Relaxed structures: Fd-3m Si(111) on R-3c RhF3(0001)

7 cells of Si(111) on 4 of RhF3(0001), with [12-3] along [1-210]; the film is strained by −4.8% and −4.8% in the plane and +2.7% along its normal. The learned potential PET-MAD placed the film on the substrate, for up to three pairs of terminations. DFT then relaxed up to 6 Å on each side of the interface, with the rest of the substrate held and the rest of the film rigid, and the same atoms of each slab alone.

The interface (F120H7Rh40Si112), relaxed in r2SCAN+rVV10:
279
Lattice="-9.6742 0 0 4.8371 -8.3781 0 0 0 61.44" pbc="T T F"
F -3.618 -8.322 6.813
F -6.036 -4.133 6.813
F -0.828 -7.703 6.854
F -3.247 -3.514 6.854
Rh -4.409 -5.156 7.015
Rh -6.827 -0.967 7.015
F -5.542 -6.8 7.192
F -2.643 -5.969 7.237
F 1.483 -5.413 7.214
F -7.96 -2.611 7.192
F -5.062 -1.779 7.237
F -0.936 -1.224 7.214
F -0.717 -4.305 7.322
F -3.136 -0.116 7.322
Rh 4.748 -8.334 8.26
Rh -2.255 -4.366 8.328
Rh 2.329 -4.145 8.26
Rh -4.674 -0.177 8.328
F -3.981 -6.953 9.433
F 0.787 -7.011 9.422
F 3.16 -5.577 9.399
F -6.4 -2.764 9.433
F -1.631 -2.822 9.422
F 0.741 -1.389 9.399
F -3.982 -4.225 9.52
F 0.836 -4.204 9.543
F -6.401 -0.036 9.52
F -1.582 -0.015 9.543
F -1.444 -5.583 9.622
F -3.862 -1.394 9.622
Rh -2.394 -6.994 10.616
Rh 2.402 -6.973 10.587
Rh -4.813 -2.805 10.616
Rh -0.016 -2.784 10.587
F -0.791 -7.007 11.738
F 4.046 -7.007 11.738
F -3.21 -5.56 11.738
F 1.627 -5.56 11.738
F -5.673 -4.189 11.738
F -0.836 -4.189 11.738
F -3.21 -2.818 11.738
F 1.627 -2.818 11.738
F -5.629 -1.371 11.738
F -0.791 -1.371 11.738
F -8.091 0 11.738
F -3.254 0 11.738
Rh -4.837 -5.585 12.866
Rh 0 -5.585 12.866
Rh -7.256 -1.396 12.866
Rh -2.418 -1.396 12.866
F -1.627 -8.352 13.995
F 3.21 -8.352 13.995
F -4.001 -6.982 13.995
F 0.836 -6.982 13.995
F -1.627 -5.611 13.995
F 3.21 -5.611 13.995
F -4.046 -4.163 13.995
F 0.791 -4.163 13.995
F -6.42 -2.793 13.995
F -1.583 -2.793 13.995
F -4.046 -1.422 13.995
F 0.791 -1.422 13.995
Rh -2.418 -4.189 15.123
Rh 2.419 -4.189 15.123
Rh -4.837 0 15.123
Rh 0 0 15.123
F -5.629 -6.956 16.252
F -0.791 -6.956 16.252
F -3.254 -5.585 16.252
F 1.583 -5.585 16.252
F -5.629 -4.215 16.252
F -0.791 -4.215 16.252
F -8.047 -2.767 16.252
F -3.21 -2.767 16.252
F -5.673 -1.396 16.252
F -0.836 -1.396 16.252
F -8.047 -0.025 16.252
F -3.21 -0.025 16.252
Rh -2.418 -6.982 17.38
Rh 2.419 -6.982 17.38
Rh -4.837 -2.793 17.38
Rh 0 -2.793 17.38
F -4.046 -7.007 18.509
F 0.791 -7.007 18.509
F -1.627 -5.56 18.509
F 3.21 -5.56 18.509
F -4.001 -4.189 18.509
F 0.836 -4.189 18.509
F -6.464 -2.818 18.509
F -1.627 -2.818 18.509
F -4.046 -1.371 18.509
F 0.791 -1.371 18.509
F -6.42 0 18.509
F -1.583 0 18.509
Rh -4.837 -5.585 19.637
Rh 0 -5.585 19.637
Rh -7.256 -1.396 19.637
Rh -2.418 -1.396 19.637
F -3.21 -8.352 20.766
F 1.627 -8.352 20.766
F -0.836 -6.982 20.766
F 4.001 -6.982 20.766
F -3.21 -5.611 20.766
F 1.627 -5.611 20.766
F -5.628 -4.163 20.766
F -0.791 -4.163 20.766
F -3.254 -2.793 20.766
F 1.583 -2.793 20.766
F -5.628 -1.422 20.766
F -0.791 -1.422 20.766
Rh -2.418 -4.189 21.894
Rh 2.418 -4.189 21.894
Rh -4.837 0 21.894
Rh 0 0 21.894
F 0.815 -6.937 22.983
F -6.4 -5.592 22.996
F -1.606 -5.609 22.997
F -4.036 -4.19 23.023
F 0.799 -4.203 23.045
F -1.592 -2.773 23.019
F -6.46 -0.026 23.04
F -1.632 -0.037 23.016
F -4.069 -6.976 23.066
F -6.472 -2.783 23.058
F -8.839 -1.373 23.071
F -4.014 -1.378 23.054
Rh 2.428 -6.976 24.114
Rh -2.425 -6.989 24.168
Rh -4.843 -2.779 24.178
Rh 0.008 -2.786 24.183
F -0.718 -7.018 25.164
F 1.68 -5.521 25.247
F -5.708 -4.219 25.233
F 1.567 -8.347 25.253
F 4.033 -7.056 25.281
F -3.239 -5.548 25.293
F -0.861 -4.201 25.285
F -3.179 -2.765 25.299
F -0.742 -1.351 25.313
F -5.682 -1.458 25.372
F -3.191 -8.294 25.464
F 1.549 -2.811 25.461
Rh 0.025 -5.623 26.331
Rh -4.888 -5.591 26.381
Rh -2.408 -1.339 26.389
Rh -7.327 -1.438 26.628
F -1.594 -5.797 27.425
F 1.037 -6.964 27.53
F -4.165 -4.121 27.454
F -4.007 -1.283 27.5
F 3.265 -8.145 27.601
F 3.044 -5.745 27.613
F -1.542 -2.678 27.55
F -4.068 -6.755 28.025
F 0.553 -4.426 28.002
F -6.463 -0.046 28.03
F -6.703 -3.099 28.145
F 0.61 -1.181 28.215
Si 2.427 -7.051 28.596
Rh -2.435 -4.288 28.729
Si -3.777 -5.954 29.518
Si -0.221 -4.696 29.524
Si -1.171 -8.249 29.635
Rh -3.724 -0.412 29.56
Si -6.608 -3.525 29.741
Si 0.353 -1.119 29.84
Si -3.469 -2.681 29.953
Si -5.965 -5.688 30.272
Si 0.401 -6.715 30.483
Si -3.14 -7.833 30.701
Si 1.019 -3.139 30.685
Si -1.796 -1.098 30.691
Si -5.409 -1.869 30.752
Si -1.796 -3.685 31.017
Si -5.952 -5.562 32.731
Si 0.321 -6.691 32.849
Si -3.142 -7.888 33.025
Si 0.994 -3.152 33.016
Si -1.739 -0.745 32.993
Si -2.502 -4.344 33.083
Si -5.237 -1.923 33.054
Si -5.241 -7.471 33.813
Si -1.708 -6.326 33.845
Si 1.722 -5.16 33.804
Si -4.624 -3.987 33.802
Si -3.83 -0.293 33.816
Si -1.085 -2.737 33.89
Si -7.324 -1.528 33.863
Si -5.228 -7.514 36.178
Si -1.773 -6.317 36.178
Si 1.682 -5.12 36.178
Si -4.537 -3.923 36.178
Si -1.082 -2.726 36.178
Si -7.301 -1.529 36.178
Si -3.846 -0.333 36.178
Si -1.081 -8.312 37.053
Si 2.374 -7.115 37.053
Si -3.845 -5.918 37.053
Si -0.39 -4.721 37.053
Si -6.609 -3.525 37.053
Si -3.154 -2.328 37.053
Si 0.301 -1.131 37.053
Si -1.082 -8.312 39.398
Si 2.373 -7.115 39.398
Si -3.846 -5.918 39.398
Si -0.391 -4.721 39.398
Si -6.61 -3.524 39.398
Si -3.155 -2.327 39.398
Si 0.3 -1.131 39.398
Si -3.154 -7.913 40.273
Si 0.301 -6.716 40.273
Si -5.918 -5.519 40.273
Si -2.463 -4.322 40.273
Si 0.992 -3.126 40.273
Si -5.227 -1.929 40.273
Si -1.772 -0.732 40.273
Si -3.155 -7.913 42.619
Si 0.3 -6.716 42.619
Si -5.919 -5.519 42.619
Si -2.464 -4.322 42.619
Si 0.991 -3.125 42.619
Si -5.228 -1.928 42.619
Si -1.773 -0.732 42.619
Si -5.227 -7.514 43.493
Si -1.772 -6.317 43.493
Si 1.683 -5.12 43.493
Si -4.536 -3.924 43.493
Si -1.081 -2.727 43.493
Si -7.3 -1.53 43.493
Si -3.845 -0.333 43.493
Si -5.228 -7.514 45.839
Si -1.773 -6.317 45.839
Si 1.682 -5.12 45.839
Si -4.537 -3.923 45.839
Si -1.082 -2.726 45.839
Si -7.301 -1.529 45.839
Si -3.846 -0.333 45.839
Si -1.081 -8.312 46.714
Si 2.374 -7.115 46.714
Si -3.845 -5.918 46.714
Si -0.39 -4.721 46.714
Si -6.609 -3.525 46.714
Si -3.154 -2.328 46.714
Si 0.301 -1.131 46.714
Si -1.082 -8.313 49.052
Si 2.373 -7.117 49.052
Si -3.846 -5.92 49.052
Si -0.391 -4.723 49.052
Si -6.61 -3.526 49.052
Si -3.155 -2.329 49.052
Si 0.3 -1.132 49.052
Si -3.155 -7.914 49.922
Si 0.3 -6.717 49.922
Si -5.919 -5.52 49.922
Si -2.464 -4.323 49.922
Si 0.991 -3.126 49.922
Si -5.228 -1.929 49.922
Si -1.773 -0.733 49.922
Si -3.161 -7.913 52.258
Si 0.294 -6.716 52.258
Si -5.925 -5.519 52.258
Si -2.47 -4.322 52.258
Si 0.985 -3.126 52.258
Si -5.234 -1.929 52.258
Si -1.779 -0.732 52.258
Si -5.234 -7.514 53.108
Si -1.778 -6.317 53.108
Si 1.677 -5.12 53.108
Si -4.542 -3.924 53.108
Si -1.087 -2.727 53.108
Si -7.307 -1.53 53.108
Si -3.852 -0.333 53.108
H -5.232 -7.511 54.601
H -1.777 -6.314 54.601
H 1.678 -5.117 54.601
H -4.542 -3.921 54.601
H -1.086 -2.724 54.601
H -7.306 -1.527 54.601
H -3.85 -0.33 54.601

The strained slab of Fd-3m Si(111) alone (H7Si112), relaxed in r2SCAN+rVV10:
119
Lattice="-9.6742 0 0 4.8371 -8.3781 0 0 0 38.4" pbc="T T F"
Si -8.672 -0.42 5.993
Si 2.802 -6.43 6.35
Si -3.434 -5.35 6.694
Si -1.111 -0.078 6.791
Si -8.227 -2.386 7.024
Si -6.119 -3.034 7.312
Si -3.041 -7.415 7.749
Si 0.953 -6.19 7.652
Si -0.737 -7.648 7.835
Si -5.492 -5.195 7.78
Si 0.186 -4.027 7.976
Si -2.129 -3.922 8.028
Si -2.391 -1.593 7.983
Si -4.704 -1.383 7.973
Si -3.23 -7.914 10.069
Si 0.26 -6.815 10.08
Si -5.925 -5.537 10.087
Si 0.899 -3.234 10.122
Si -5.246 -1.942 10.22
Si -1.835 -0.825 10.174
Si -2.472 -4.341 10.282
Si -7.382 -1.562 10.944
Si -5.284 -7.545 10.992
Si -1.802 -6.387 11.037
Si 1.667 -5.195 11.006
Si -4.581 -3.964 11.058
Si -1.092 -2.756 11.123
Si -3.866 -0.36 11.095
Si -5.219 -7.505 13.385
Si -1.764 -6.308 13.385
Si 1.691 -5.111 13.385
Si -4.528 -3.914 13.385
Si -1.073 -2.717 13.385
Si -7.292 -1.52 13.385
Si -3.837 -0.323 13.385
Si -1.072 -8.303 14.259
Si 2.383 -7.106 14.259
Si -3.836 -5.909 14.259
Si -0.381 -4.712 14.259
Si -6.6 -3.515 14.259
Si -3.145 -2.318 14.259
Si 0.31 -1.122 14.259
Si -1.073 -8.303 16.605
Si 2.382 -7.106 16.605
Si -3.837 -5.909 16.605
Si -0.382 -4.712 16.605
Si -6.601 -3.515 16.605
Si -3.146 -2.318 16.605
Si 0.309 -1.121 16.605
Si -3.145 -7.904 17.48
Si 0.31 -6.707 17.48
Si -5.909 -5.51 17.48
Si -2.454 -4.313 17.48
Si 1.001 -3.116 17.48
Si -5.218 -1.92 17.48
Si -1.763 -0.723 17.48
Si -3.146 -7.904 19.825
Si 0.309 -6.707 19.825
Si -5.91 -5.51 19.825
Si -2.455 -4.313 19.825
Si 1 -3.116 19.825
Si -5.219 -1.919 19.825
Si -1.764 -0.722 19.825
Si -5.218 -7.505 20.7
Si -1.763 -6.308 20.7
Si 1.692 -5.111 20.7
Si -4.527 -3.914 20.7
Si -1.072 -2.717 20.7
Si -7.291 -1.521 20.7
Si -3.836 -0.324 20.7
Si -5.219 -7.505 23.046
Si -1.764 -6.308 23.046
Si 1.691 -5.111 23.046
Si -4.528 -3.914 23.046
Si -1.073 -2.717 23.046
Si -7.292 -1.52 23.046
Si -3.837 -0.323 23.046
Si -1.072 -8.303 23.921
Si 2.383 -7.106 23.921
Si -3.836 -5.909 23.921
Si -0.381 -4.712 23.921
Si -6.6 -3.515 23.921
Si -3.145 -2.318 23.921
Si 0.31 -1.122 23.921
Si -1.073 -8.304 26.259
Si 2.382 -7.107 26.259
Si -3.837 -5.91 26.259
Si -0.382 -4.714 26.259
Si -6.601 -3.517 26.259
Si -3.146 -2.32 26.259
Si 0.309 -1.123 26.259
Si -3.146 -7.905 27.129
Si 0.309 -6.708 27.129
Si -5.91 -5.511 27.129
Si -2.455 -4.314 27.129
Si 1 -3.117 27.129
Si -5.219 -1.92 27.129
Si -1.764 -0.723 27.129
Si -3.152 -7.904 29.465
Si 0.303 -6.707 29.465
Si -5.916 -5.51 29.465
Si -2.461 -4.313 29.465
Si 0.994 -3.116 29.465
Si -5.225 -1.919 29.465
Si -1.77 -0.723 29.465
Si -5.225 -7.505 30.315
Si -1.77 -6.308 30.315
Si 1.686 -5.111 30.315
Si -4.534 -3.914 30.315
Si -1.079 -2.717 30.315
Si -7.298 -1.521 30.315
Si -3.843 -0.324 30.315
H -5.224 -7.502 31.808
H -1.768 -6.305 31.808
H 1.687 -5.108 31.808
H -4.533 -3.912 31.808
H -1.077 -2.715 31.808
H -7.297 -1.518 31.808
H -3.841 -0.321 31.808
